Relaxed crystal structures

Cd2PbSiP4 (I-4), relaxed in r2SCAN:
{"group": "I-4", "cell": {"a": 5.844, "c": 11.266}, "sites": [["Cd", "2a", 0, 0, 0], ["Cd", "2c", 0, 0.5, 0.25], ["Pb", "2b", 0, 0, 0.5], ["Si", "2d", 0, 0.5, 0.75], ["P", "8g", 0.23, 0.2789, 0.6373]]}
